Relaxed structures from a DFT study of N on O's site in amorphous In-Ga oxide (In:Ga = 2:1)

They can include metastable forms and reference structures, such as a clean host or a free molecule. Learned potentials proposed many of the starting structures, and made any amorphous part.

A periodic cell (Ga24In48NO107, charge +1), relaxed in r2SCAN:
180
Lattice="13.1881 0 0 0 13.1881 0 0 0 13.1881" pbc="T T T"
In 2.427 0.786 0.241
In 8.297 0.974 0.224
O 7.534 7.366 0.304
O 11.939 10.596 0.36
In 0.754 11.148 0.421
O 2.361 7.14 0.51
O 2.793 11.921 0.477
O 10.205 12.885 0.513
O 10.546 8.192 0.552
Ga 4.463 11.172 0.782
Ga 8.795 8.558 0.916
O 8.139 10.281 0.94
Ga 0.568 7.019 0.984
In 11.848 0.924 1.074
In 10.016 4.038 1.089
O 11.897 3.056 1.202
O 0.666 0.342 1.291
O 6.323 2.021 1.342
Ga 0.278 3.976 1.295
O 4.168 4.588 1.329
O 7.624 4.734 1.38
O 0.362 8.761 1.534
Ga 11.726 9.275 1.636
O 9.029 2.361 1.853
O 5.621 8.357 1.875
O 7.752 13.047 1.951
O 3.545 0.943 2.092
O 13.062 5.704 2.067
N 4.686 5.709 2.207
In 9.407 11.828 2.194
In 6.835 6.569 2.269
In 3.601 7.575 2.278
Ga 7.17 3.257 2.441
O 5.219 11.368 2.443
In 5.761 0.259 2.486
O 1.412 3.501 2.641
O 0.673 11.239 2.649
O 8.314 8.205 2.717
O 3.069 9.514 2.726
O 10.084 5.246 2.797
In 6.775 9.918 2.854
O 10.887 10.457 2.909
O 10.969 0.186 2.993
In 3.353 2.796 3.128
In 1.872 13.015 3.147
O 11.608 8.034 3.179
O 5.407 3.366 3.452
Ga 11.432 6.237 3.531
In 1.087 9.298 3.527
In 9.701 1.72 3.73
O 1.906 7.232 3.801
In 1.282 5.198 3.922
O 8.432 10.746 3.884
In 9.816 8.833 4.034
O 6.937 5.744 4.148
In 12.157 11.889 4.056
O 7.947 3.067 4.168
Ga 4.971 5.176 4.167
Ga 3.89 10.291 4.176
O 5.675 0.648 4.501
O 3.129 11.905 4.503
O 0.363 0.123 4.582
O 2.603 1.445 4.593
O 3.13 4.423 4.555
In 8.904 4.966 4.625
O 10.678 3.289 4.723
O 5.572 9.793 4.681
O 12.629 5.547 4.775
O 10.018 6.771 4.984
O 8.834 0.433 5.108
O 4.638 6.846 5.114
O 0.033 10.243 5.118
In 6.164 2.537 5.3
O 2.692 9.499 5.487
In 4.039 0.178 5.734
In 2.799 7.431 5.834
In 8.991 11.566 5.787
Ga 1.141 1.198 5.869
O 11.07 11.82 5.939
O 5.383 4.423 6
O 9.836 9.381 6.039
Ga 11.374 2.905 6.332
Ga 6.313 9.592 6.343
O 7.242 8.052 6.374
In 1.542 11.054 6.444
O 1.714 5.722 6.626
In 6.176 6.267 6.57
Ga 8.819 1.215 6.741
O 4.495 2.035 6.709
In 3.337 3.847 6.673
O 8.221 5.386 6.715
In 12.794 6.176 6.732
In 11.799 9.884 6.747
O 7.173 11.173 6.718
O 12.448 1.419 6.781
O 1.555 2.729 6.867
In 9.243 7.464 6.88
O 2.13 13.051 6.853
O 7.244 2.089 7.086
O 12.974 8.184 7.233
O 9.833 2.637 7.292
O 12.157 4.146 7.521
O 4.818 12.531 7.599
O 9.355 12.967 7.722
O 12.979 11.339 7.844
O 10.941 6.618 7.923
O 3.108 7.683 7.885
In 11.554 12.919 7.981
In 8.283 3.819 8.118
O 5.443 9.688 8.148
In 5.592 1.679 8.438
O 2.416 10.629 8.386
Ga 6.314 11.582 8.353
In 0.252 2.614 8.482
O 3.797 4.668 8.58
Ga 3.606 9.245 8.637
O 5.934 6.551 8.682
O 11.011 9.435 8.693
In 2.211 5.986 8.77
In 3.065 12.714 8.838
O 8.679 8.217 8.868
Ga 11.344 5.082 9.007
Ga 12.142 7.931 9.034
O 13.154 6.09 9.177
O 6.526 0.022 9.441
O 6.588 3.396 9.369
O 9.491 4.932 9.437
O 7.832 10.919 9.449
O 12.141 1.285 9.517
In 6.674 8.282 9.552
Ga 9.586 10.089 9.636
O 3.913 1.366 9.699
O 1.203 12.927 9.675
O 8.937 1.986 9.832
O 10.551 11.932 9.829
In 8.664 13.009 9.751
O 1.516 3.532 9.855
Ga 9.233 6.744 9.894
In 0.532 10.908 9.853
O 0.194 8.864 10.049
In 5.322 5.101 10.12
O 3.493 8.807 10.421
O 11.861 4.041 10.466
O 4.077 11.755 10.52
O 10.898 7.199 10.564
Ga 2.843 2.48 10.788
O 7.699 6.689 10.835
O 2.122 6.203 10.908
Ga 0.076 0.552 10.991
In 10.713 2.378 10.95
Ga 7.673 2.797 10.976
In 0.419 4.907 11.14
In 5.28 0.093 11.326
O 6.37 9.323 11.301
In 1.55 8.124 11.415
O 3.945 3.873 11.463
O 9.507 9.992 11.506
Ga 3.515 10.322 11.484
O 12.905 11.978 11.585
O 1.488 1.564 11.733
O 6.663 4.202 11.786
O 8.513 12.69 11.809
O 6.698 1.549 11.91
O 4.926 6.386 11.931
O 1.673 10.155 11.888
In 10.817 11.657 12.039
In 7.566 10.849 12.07
O 11.876 1.197 12.151
O 4.056 1.454 12.408
O 9.139 2.847 12.359
Ga 11.101 7.03 12.383
In 7.975 5.56 12.545
O 12.957 6.869 12.472
In 3.198 5.443 12.717
O 10.067 5.55 12.805
In 5.606 8.109 12.795
O 5.807 11.948 12.88
In 5.339 3.01 12.972
O 1.255 4.396 12.986
O 4.17 9.606 13.064

A periodic cell (Ga24In48NO107, charge +1), relaxed in HSE06:
180
Lattice="13.1881 0 0 0 13.1881 0 0 0 13.1881" pbc="T T T"
In 2.451 0.761 0.24
In 8.332 0.972 0.205
O 7.516 7.354 0.31
O 11.965 10.594 0.363
In 0.761 11.172 0.447
O 2.833 11.905 0.422
O 2.364 7.138 0.529
O 10.528 8.211 0.53
O 10.231 12.882 0.499
Ga 4.513 11.185 0.748
Ga 8.778 8.543 0.924
O 8.152 10.274 0.929
Ga 0.573 7.029 0.991
In 11.869 0.922 1.06
In 10.041 4.035 1.11
O 0.667 0.277 1.246
O 11.916 3.049 1.204
Ga 0.292 3.984 1.286
O 4.17 4.65 1.337
O 6.291 2.032 1.364
O 7.601 4.744 1.388
O 0.344 8.745 1.597
Ga 11.716 9.272 1.633
O 9.027 2.374 1.848
O 5.617 8.369 1.859
O 7.78 13.066 1.928
O 3.502 0.95 2.1
O 13.094 5.699 2.064
N 4.663 5.728 2.224
In 9.417 11.83 2.173
In 6.792 6.569 2.264
In 3.6 7.587 2.27
Ga 7.148 3.272 2.441
O 5.272 11.397 2.398
In 5.801 0.267 2.507
O 1.426 3.514 2.633
O 8.287 8.209 2.72
O 0.704 11.242 2.663
O 10.085 5.212 2.826
O 3.087 9.507 2.764
In 6.769 9.917 2.845
O 10.891 10.469 2.903
O 10.971 0.19 2.976
In 3.335 2.79 3.16
O 11.527 8.017 3.157
In 1.889 13.008 3.16
O 5.373 3.373 3.466
In 1.107 9.312 3.54
Ga 11.383 6.242 3.591
In 9.699 1.721 3.715
O 1.913 7.247 3.826
In 1.273 5.222 3.891
O 8.428 10.756 3.861
In 9.789 8.847 4.019
O 6.914 5.74 4.134
In 12.16 11.899 4.05
O 7.925 3.068 4.159
Ga 4.944 5.183 4.177
Ga 3.887 10.279 4.219
O 5.669 0.669 4.504
O 3.179 11.92 4.483
O 0.36 0.142 4.556
O 2.609 1.435 4.611
O 3.098 4.429 4.576
In 8.857 4.966 4.619
O 10.67 3.255 4.733
O 5.582 9.799 4.683
O 12.642 5.584 4.784
O 9.98 6.752 4.986
O 8.84 0.441 5.102
O 0.04 10.255 5.12
O 4.635 6.839 5.154
In 6.15 2.553 5.303
O 2.687 9.509 5.515
In 4.045 0.179 5.744
In 2.802 7.435 5.843
In 8.985 11.576 5.757
Ga 1.144 1.181 5.871
O 11.056 11.804 5.915
O 5.364 4.423 6.007
O 9.829 9.365 6.015
Ga 11.366 2.892 6.341
Ga 6.322 9.583 6.346
O 7.227 8.034 6.392
In 1.521 11.037 6.478
In 6.161 6.255 6.592
Ga 8.812 1.221 6.733
O 4.497 2.034 6.723
In 3.328 3.842 6.688
O 8.194 5.371 6.711
O 1.719 5.749 6.661
In 12.812 6.175 6.749
In 11.779 9.887 6.73
O 7.187 11.162 6.709
O 12.443 1.407 6.785
O 2.127 13.024 6.843
O 1.56 2.707 6.874
In 9.236 7.457 6.875
O 7.238 2.093 7.079
O 12.943 8.191 7.22
O 9.819 2.64 7.292
O 12.162 4.132 7.524
O 4.816 12.523 7.601
O 9.364 12.984 7.717
O 12.95 11.34 7.842
O 10.946 6.609 7.913
O 3.118 7.711 7.887
In 11.546 12.929 7.985
In 8.282 3.819 8.115
O 5.454 9.691 8.156
Ga 6.328 11.578 8.341
In 5.599 1.677 8.439
O 2.41 10.634 8.394
In 0.258 2.609 8.473
O 3.778 4.676 8.591
O 5.923 6.532 8.701
Ga 3.614 9.265 8.655
O 10.976 9.427 8.663
In 2.232 6.029 8.772
O 8.671 8.163 8.85
In 3.07 12.709 8.843
Ga 11.355 5.081 9.002
Ga 12.122 7.938 9.015
O 13.163 6.091 9.161
O 6.528 0.019 9.432
O 6.601 3.386 9.374
O 9.502 4.921 9.413
O 7.856 10.936 9.428
O 12.159 1.292 9.513
In 6.696 8.244 9.555
Ga 9.606 10.138 9.627
O 3.925 1.362 9.696
O 1.21 12.916 9.671
In 8.67 13.016 9.748
O 8.955 1.976 9.849
In 0.511 10.922 9.842
O 10.557 11.946 9.814
O 1.51 3.486 9.87
Ga 9.242 6.722 9.892
O 0.17 8.887 10.025
In 5.317 5.082 10.131
O 3.443 8.839 10.432
O 11.86 4.059 10.476
O 4.042 11.765 10.543
O 10.9 7.184 10.566
Ga 2.854 2.462 10.799
O 7.724 6.658 10.848
O 2.103 6.218 10.905
Ga 0.086 0.555 10.988
In 10.73 2.386 10.951
Ga 7.686 2.788 10.984
In 0.442 4.883 11.114
In 5.289 0.085 11.314
O 6.43 9.292 11.291
In 1.498 8.13 11.394
O 3.942 3.867 11.484
O 9.531 10.018 11.487
Ga 3.455 10.342 11.513
O 12.889 11.982 11.557
O 1.516 1.531 11.743
O 6.67 4.19 11.795
O 8.531 12.686 11.798
O 6.714 1.539 11.919
O 4.913 6.394 11.912
O 1.631 10.131 11.934
In 10.835 11.646 12.04
O 11.9 1.224 12.146
In 7.592 10.843 12.061
O 4.077 1.439 12.406
O 9.154 2.836 12.356
Ga 11.099 7.027 12.387
O 12.956 6.909 12.487
In 7.976 5.55 12.564
In 3.198 5.457 12.719
O 10.064 5.551 12.84
In 5.609 8.111 12.769
O 5.844 11.932 12.828
In 5.351 2.989 12.959
O 1.251 4.41 12.968
O 4.199 9.616 13.047

A periodic cell (Ga24In48NO107, net moment 1 μB), relaxed in r2SCAN:
180
Lattice="13.1881 0 0 0 13.1881 0 0 0 13.1881" pbc="T T T"
In 2.447 0.826 0.192
In 8.29 0.975 0.237
O 7.535 7.365 0.334
O 11.937 10.6 0.353
In 0.752 11.167 0.398
O 2.791 11.926 0.388
O 10.22 12.896 0.501
O 2.383 7.04 0.581
O 10.564 8.181 0.571
Ga 4.437 11.157 0.791
Ga 8.811 8.547 0.924
O 8.191 10.282 0.946
O 3.848 3.811 1.002
Ga 0.574 7.02 0.959
In 11.854 0.947 1.063
In 10 4.06 1.106
O 0.685 0.374 1.248
O 6.386 1.987 1.323
O 11.872 3.062 1.258
Ga 0.235 4.014 1.38
O 7.645 4.765 1.422
O 0.382 8.769 1.52
Ga 11.741 9.284 1.635
O 9.051 2.354 1.838
O 5.645 8.459 1.849
O 7.761 12.998 1.941
O 3.569 0.908 2.043
O 12.942 5.765 2.027
In 9.444 11.834 2.193
In 6.882 6.625 2.342
In 3.576 7.662 2.273
Ga 7.144 3.278 2.433
O 5.2 11.385 2.446
In 5.769 0.265 2.464
N 4.79 5.995 2.514
O 0.674 11.27 2.631
O 1.356 3.601 2.749
O 8.344 8.228 2.731
O 3.041 9.576 2.738
O 10.082 5.292 2.803
In 6.799 9.976 2.837
In 3.391 2.898 2.937
O 10.914 10.466 2.921
O 10.975 0.199 2.986
In 1.899 13.059 3.107
O 11.646 8.059 3.198
O 5.452 3.426 3.432
Ga 11.525 6.231 3.405
In 1.063 9.315 3.519
In 9.703 1.738 3.721
O 1.903 7.273 3.848
O 8.453 10.758 3.883
In 12.179 11.924 4.05
In 1.348 5.212 4.113
In 9.847 8.82 4.057
O 7.976 3.089 4.152
O 7.008 5.806 4.234
Ga 3.901 10.319 4.187
Ga 5.033 5.235 4.285
O 0.369 0.195 4.519
O 5.72 0.635 4.483
O 2.651 1.496 4.514
O 3.12 11.928 4.487
O 3.218 4.415 4.567
O 10.671 3.309 4.725
In 8.943 4.998 4.653
O 12.606 5.542 4.745
O 5.583 9.782 4.664
O 10.028 6.811 5.037
O 8.85 0.436 5.103
O 0.054 10.279 5.12
In 6.2 2.53 5.264
O 4.653 6.839 5.364
O 2.744 9.54 5.533
In 4.053 0.197 5.689
Ga 1.189 1.242 5.793
In 8.992 11.564 5.786
In 2.781 7.477 5.894
O 11.083 11.847 5.93
O 5.472 4.391 6.033
O 9.829 9.418 6.053
Ga 11.375 2.912 6.323
Ga 6.29 9.564 6.338
In 1.557 11.077 6.447
O 1.639 5.742 6.541
O 7.234 8.044 6.473
In 3.389 3.811 6.636
Ga 8.828 1.205 6.739
O 4.531 2.016 6.672
In 6.194 6.237 6.711
In 12.722 6.212 6.684
In 11.799 9.916 6.746
O 7.168 11.143 6.708
O 12.454 1.431 6.762
O 1.556 2.763 6.807
O 8.246 5.389 6.784
O 2.127 13.082 6.818
In 9.241 7.488 6.907
O 7.259 2.082 7.082
O 12.945 8.203 7.209
O 9.853 2.614 7.305
O 12.148 4.164 7.506
O 4.804 12.489 7.551
O 9.347 12.948 7.718
O 12.98 11.359 7.848
O 10.938 6.63 7.941
O 2.969 7.681 7.956
In 11.554 12.935 7.972
In 8.303 3.791 8.143
O 5.415 9.665 8.149
Ga 6.293 11.562 8.325
In 5.601 1.693 8.423
In 0.25 2.61 8.43
O 2.404 10.629 8.395
O 3.807 4.687 8.496
Ga 3.582 9.228 8.657
O 11 9.443 8.685
In 2.157 5.896 8.76
O 5.874 6.571 8.782
In 3.068 12.708 8.806
O 8.683 8.207 8.916
Ga 11.357 5.088 9.012
Ga 12.13 7.937 9.024
O 13.143 6.096 9.183
O 6.514 0.005 9.406
O 6.586 3.397 9.373
O 7.811 10.893 9.447
O 12.145 1.287 9.498
O 3.853 1.386 9.547
O 9.506 4.92 9.456
In 6.675 8.303 9.581
Ga 9.572 10.07 9.639
O 1.221 12.924 9.689
O 8.919 1.973 9.828
O 1.501 3.57 9.777
O 10.541 11.932 9.833
In 8.652 12.99 9.751
Ga 9.224 6.718 9.936
In 0.535 10.914 9.858
O 0.191 8.869 10.017
In 5.282 5.083 10.168
O 3.506 8.797 10.443
O 11.858 4.035 10.465
O 4.091 11.71 10.481
O 10.892 7.201 10.575
Ga 2.838 2.464 10.693
In 10.697 2.386 10.942
O 2.134 6.154 10.927
O 7.684 6.664 10.863
Ga 0.077 0.574 10.98
Ga 7.652 2.785 10.991
In 0.413 4.89 11.152
In 5.331 0 11.301
O 3.924 3.848 11.328
O 6.369 9.3 11.348
In 1.557 8.087 11.351
O 9.513 9.979 11.507
Ga 3.486 10.324 11.499
O 12.904 11.999 11.588
O 1.469 1.631 11.694
O 6.63 4.153 11.822
O 8.506 12.669 11.81
O 6.699 1.496 11.89
O 1.643 10.125 11.866
In 10.813 11.66 12.032
O 11.879 1.227 12.14
O 4.906 6.309 12.066
In 7.58 10.821 12.102
O 4.042 1.342 12.232
O 9.124 2.841 12.35
O 12.966 6.911 12.447
Ga 11.104 7.021 12.391
In 7.918 5.54 12.582
In 3.183 5.277 12.816
O 10.041 5.555 12.806
In 5.575 8.086 12.828
In 5.26 2.895 12.945
O 5.81 11.895 12.893
O 1.14 4.425 13.027
O 4.121 9.588 13.078

A periodic cell (Ga24In48NO107, net moment 1 μB), relaxed in HSE06:
180
Lattice="13.1881 0 0 0 13.1881 0 0 0 13.1881" pbc="T T T"
In 2.469 0.795 0.185
In 8.31 0.975 0.229
O 7.525 7.343 0.341
O 11.963 10.594 0.353
In 0.755 11.193 0.416
O 2.819 11.906 0.35
O 10.55 8.199 0.547
O 10.245 12.888 0.487
O 2.388 7.001 0.639
Ga 4.473 11.155 0.768
Ga 8.798 8.53 0.927
O 8.195 10.268 0.937
In 11.868 0.946 1.047
O 3.859 3.811 0.994
Ga 0.577 7.034 0.97
In 10.023 4.05 1.122
O 0.684 0.323 1.21
O 6.375 1.987 1.347
O 11.895 3.055 1.267
Ga 0.242 4.035 1.38
O 7.625 4.765 1.427
O 0.373 8.759 1.581
Ga 11.735 9.282 1.635
O 9.067 2.353 1.83
O 5.645 8.459 1.835
O 7.785 13.007 1.922
O 3.539 0.919 2.04
O 12.913 5.772 2.002
In 9.455 11.831 2.176
In 6.866 6.618 2.342
In 3.577 7.671 2.277
Ga 7.123 3.291 2.442
O 5.244 11.402 2.41
In 5.804 0.266 2.482
N 4.784 6.022 2.567
O 0.701 11.279 2.641
O 1.38 3.662 2.746
O 8.323 8.225 2.731
O 10.083 5.26 2.821
O 3.066 9.575 2.763
In 6.797 9.966 2.828
In 3.389 2.909 2.935
O 10.918 10.473 2.916
O 10.977 0.2 2.971
In 1.913 13.062 3.114
O 11.574 8.04 3.168
O 5.435 3.433 3.449
Ga 11.522 6.218 3.389
In 1.092 9.343 3.531
In 9.701 1.733 3.711
O 1.914 7.289 3.87
O 8.447 10.762 3.858
In 9.827 8.807 4.048
In 12.181 11.934 4.041
O 7.966 3.083 4.143
In 1.365 5.235 4.141
O 7.005 5.792 4.222
Ga 3.908 10.324 4.212
Ga 5.034 5.233 4.318
O 0.37 0.208 4.5
O 5.719 0.654 4.484
O 2.657 1.497 4.514
O 3.173 11.952 4.457
O 3.214 4.412 4.6
O 10.653 3.284 4.739
In 8.925 4.996 4.654
O 12.616 5.572 4.739
O 5.59 9.784 4.668
O 9.99 6.802 5.046
O 8.86 0.44 5.104
O 0.061 10.294 5.12
In 6.201 2.537 5.269
O 4.658 6.827 5.408
O 2.737 9.561 5.541
In 4.059 0.202 5.691
Ga 1.202 1.232 5.784
In 8.987 11.565 5.753
In 2.796 7.495 5.892
O 11.069 11.837 5.906
O 9.816 9.412 6.027
O 5.475 4.384 6.052
Ga 11.362 2.904 6.333
Ga 6.3 9.556 6.343
O 1.624 5.79 6.537
O 7.216 8.028 6.495
In 1.534 11.069 6.475
Ga 8.826 1.203 6.74
O 4.539 2.01 6.682
In 3.393 3.792 6.652
In 6.188 6.223 6.748
In 12.716 6.226 6.679
In 11.774 9.929 6.729
O 7.182 11.134 6.702
O 12.445 1.426 6.765
O 1.561 2.746 6.805
O 8.224 5.374 6.791
O 2.13 13.061 6.802
In 9.23 7.485 6.903
O 7.256 2.074 7.082
O 12.902 8.218 7.191
O 9.839 2.614 7.31
O 12.151 4.156 7.503
O 4.809 12.491 7.556
O 9.361 12.96 7.725
O 12.951 11.365 7.847
O 10.938 6.625 7.934
O 2.973 7.717 7.947
In 11.546 12.949 7.977
In 8.3 3.786 8.146
O 5.424 9.67 8.16
Ga 6.306 11.558 8.318
In 5.611 1.677 8.425
In 0.252 2.603 8.412
O 2.399 10.64 8.395
O 3.768 4.705 8.492
In 2.156 5.95 8.739
Ga 3.589 9.252 8.668
O 10.956 9.44 8.653
O 5.864 6.548 8.814
In 3.073 12.706 8.81
O 8.672 8.16 8.904
Ga 11.371 5.089 9.004
Ga 12.102 7.951 8.998
O 13.156 6.101 9.154
O 6.59 3.382 9.379
O 9.521 4.907 9.436
O 7.83 10.908 9.432
O 6.515 13.186 9.411
O 12.156 1.296 9.493
O 3.859 1.381 9.539
In 6.696 8.262 9.595
Ga 9.584 10.116 9.635
O 1.222 12.92 9.679
O 8.929 1.965 9.849
O 1.488 3.513 9.788
O 10.543 11.941 9.833
In 8.656 12.996 9.758
Ga 9.236 6.697 9.931
In 0.516 10.936 9.85
O 0.158 8.901 9.985
In 5.266 5.062 10.184
O 3.453 8.825 10.445
O 11.859 4.058 10.474
O 4.056 11.723 10.507
O 10.898 7.186 10.575
Ga 2.846 2.442 10.698
In 10.704 2.404 10.943
O 2.107 6.172 10.912
O 7.714 6.635 10.879
Ga 0.079 0.583 10.976
Ga 7.652 2.775 11.002
In 0.444 4.855 11.122
O 3.91 3.847 11.329
In 1.495 8.096 11.311
O 6.417 9.267 11.348
In 5.338 13.181 11.301
O 9.527 10.002 11.495
Ga 3.433 10.337 11.522
O 12.891 12.01 11.569
O 1.494 1.595 11.704
O 6.626 4.146 11.831
O 8.506 12.667 11.809
O 6.705 1.49 11.909
O 1.602 10.105 11.897
In 10.828 11.646 12.036
O 11.894 1.261 12.134
O 4.882 6.315 12.064
In 7.598 10.814 12.1
O 4.059 1.338 12.229
O 9.129 2.842 12.346
Ga 11.109 7.018 12.393
O 12.973 6.965 12.461
In 7.929 5.521 12.595
In 3.178 5.274 12.824
O 10.048 5.553 12.838
In 5.577 8.081 12.817
O 5.832 11.874 12.853
In 5.261 2.886 12.954
O 1.131 4.44 13.015
O 4.14 9.589 13.063

A periodic cell (Ga24In48NO107, charge -1), relaxed in r2SCAN:
180
Lattice="13.1881 0 0 0 13.1881 0 0 0 13.1881" pbc="T T T"
In 8.349 0.976 0.237
In 2.466 0.972 0.257
O 7.506 7.375 0.34
O 11.999 10.531 0.286
In 0.762 11.262 0.362
O 2.785 12.014 0.423
O 2.42 7.126 0.531
O 10.26 12.805 0.492
O 10.544 8.171 0.588
Ga 4.433 11.227 0.791
O 3.635 3.424 0.904
Ga 0.621 6.988 0.94
Ga 8.79 8.527 0.962
O 8.218 10.285 0.957
In 11.757 1.034 1.088
O 11.953 3.16 1.062
In 10.017 4.056 1.076
O 0.656 0.43 1.254
O 6.467 2.044 1.326
Ga 0.294 4.036 1.373
O 7.692 4.76 1.423
O 0.385 8.727 1.514
Ga 11.761 9.263 1.603
O 9.546 2.127 1.67
O 5.653 8.57 1.816
O 7.812 13.052 1.985
O 3.601 0.857 2.104
O 13.072 5.777 2.129
In 9.473 11.817 2.189
N 4.687 5.913 2.341
In 6.737 6.675 2.329
In 3.64 7.674 2.334
Ga 6.909 3.453 2.447
O 5.222 11.442 2.434
In 5.806 0.306 2.48
O 0.667 11.261 2.608
O 1.296 3.529 2.793
O 10.145 5.244 2.792
O 8.312 8.218 2.757
O 3.036 9.561 2.828
In 6.802 10.031 2.835
O 10.937 10.432 2.891
O 10.986 0.138 3.023
In 3.316 2.86 2.973
In 1.904 13.018 3.099
O 11.668 8.051 3.217
O 5.334 3.416 3.45
Ga 11.506 6.238 3.489
In 1.019 9.286 3.482
In 9.644 1.681 3.683
O 1.861 7.308 3.946
O 8.482 10.764 3.885
O 7.937 3.04 3.98
In 1.294 5.248 4.036
In 9.849 8.821 4.04
In 12.196 11.896 4.048
O 6.979 5.712 4.149
Ga 4.914 5.301 4.184
Ga 3.891 10.291 4.282
O 0.4 0.14 4.55
O 5.736 0.655 4.502
O 2.642 1.484 4.537
O 3.111 11.913 4.524
O 3.143 4.452 4.561
In 8.924 4.965 4.583
O 5.612 9.812 4.668
O 10.569 3.265 4.755
O 12.591 5.513 4.812
O 10.015 6.781 4.986
O 8.838 0.432 5.126
O 0.101 10.259 5.128
In 6.19 2.562 5.258
O 4.639 6.867 5.336
In 4.059 0.206 5.691
O 2.868 9.557 5.713
Ga 1.183 1.232 5.808
In 9.015 11.56 5.795
In 2.769 7.473 5.937
O 11.103 11.819 5.937
O 5.419 4.414 5.973
O 9.857 9.386 6.047
Ga 11.36 2.917 6.33
Ga 6.312 9.551 6.341
O 7.244 8.016 6.425
In 1.583 11.089 6.462
In 3.367 3.838 6.629
O 1.673 5.722 6.637
O 4.532 2.036 6.666
O 8.236 5.366 6.736
In 6.176 6.22 6.674
In 12.768 6.197 6.746
O 7.198 11.127 6.716
Ga 8.835 1.215 6.754
O 12.451 1.436 6.752
O 1.558 2.755 6.818
In 11.825 9.903 6.757
O 2.139 13.094 6.842
In 9.248 7.456 6.882
O 7.27 2.124 7.058
O 12.978 8.205 7.238
O 9.868 2.602 7.353
O 12.141 4.155 7.53
O 4.816 12.489 7.543
O 9.366 12.953 7.72
O 10.934 6.633 7.932
O 13.002 11.363 7.861
O 3.009 7.673 7.991
In 11.575 12.941 7.986
In 8.322 3.811 8.142
O 5.444 9.662 8.145
Ga 6.307 11.573 8.32
In 5.604 1.736 8.417
In 0.263 2.63 8.44
O 2.414 10.647 8.438
O 3.841 4.663 8.511
Ga 3.601 9.245 8.644
O 11.02 9.446 8.697
In 2.196 5.891 8.802
O 5.897 6.548 8.766
In 3.086 12.742 8.811
O 8.676 8.216 8.899
Ga 11.376 5.108 9.043
Ga 12.16 7.948 9.058
O 13.123 6.114 9.185
O 6.538 0.041 9.376
O 6.611 3.41 9.379
O 7.828 10.922 9.447
O 12.172 1.309 9.503
O 3.835 1.444 9.506
O 9.519 4.933 9.461
In 6.666 8.284 9.588
Ga 9.575 10.069 9.627
O 1.25 12.955 9.718
O 8.938 1.977 9.836
O 1.511 3.615 9.781
O 10.565 11.941 9.832
In 8.676 13.002 9.757
Ga 9.227 6.736 9.931
In 0.584 10.922 9.875
O 0.217 8.872 10.067
In 5.27 5.086 10.186
O 3.575 8.812 10.442
O 4.168 11.712 10.426
O 11.886 4.07 10.512
O 10.889 7.22 10.579
Ga 2.845 2.496 10.698
In 10.714 2.417 10.949
O 2.157 6.188 10.915
O 7.687 6.668 10.856
Ga 0.095 0.607 11.005
Ga 7.668 2.801 10.993
In 0.459 4.929 11.197
O 6.389 9.309 11.347
In 5.394 13.166 11.284
O 3.928 3.867 11.372
In 1.636 8.113 11.394
O 9.529 9.984 11.492
Ga 3.536 10.357 11.465
O 12.941 12.022 11.593
O 1.457 1.708 11.723
O 6.612 4.149 11.834
O 1.696 10.182 11.832
O 8.501 12.682 11.812
O 6.724 1.495 11.89
In 10.859 11.641 12.021
O 11.836 1.19 12.133
O 4.931 6.317 12.101
In 7.612 10.816 12.115
O 4.043 1.268 12.171
O 9.114 2.882 12.328
Ga 11.089 7.021 12.397
O 12.941 6.876 12.467
In 7.884 5.555 12.589
O 10.004 5.577 12.799
In 5.548 8.131 12.836
In 5.258 2.815 12.902
O 5.846 11.905 12.895
In 3.319 5.266 13.044
O 1.225 4.564 13.082
O 4.121 9.66 13.07
